Relaxed crystal structures

Na4CdTl3 (P-4m2), relaxed in r2SCAN:
{"group": "P-4m2", "cell": {"a": 5.196, "c": 7.532}, "sites": [["Na", "1a", 0, 0, 0], ["Na", "1c", 0.5, 0.5, 0.5], ["Na", "2g", 0, 0.5, 0.2497], ["Cd", "1b", 0.5, 0.5, 0], ["Tl", "1d", 0, 0, 0.5], ["Tl", "2g", 0, 0.5, 0.7569]]}

CdAl3Sb4 (I-42m), relaxed in r2SCAN:
{"group": "I-42m", "cell": {"a": 6.198, "c": 12.696}, "sites": [["Cd", "2a", 0, 0, 0], ["Al", "2b", 0, 0, 0.5], ["Al", "4d", 0, 0.5, 0.25], ["Sb", "8i", 0.2594, 0.2594, 0.129]]}
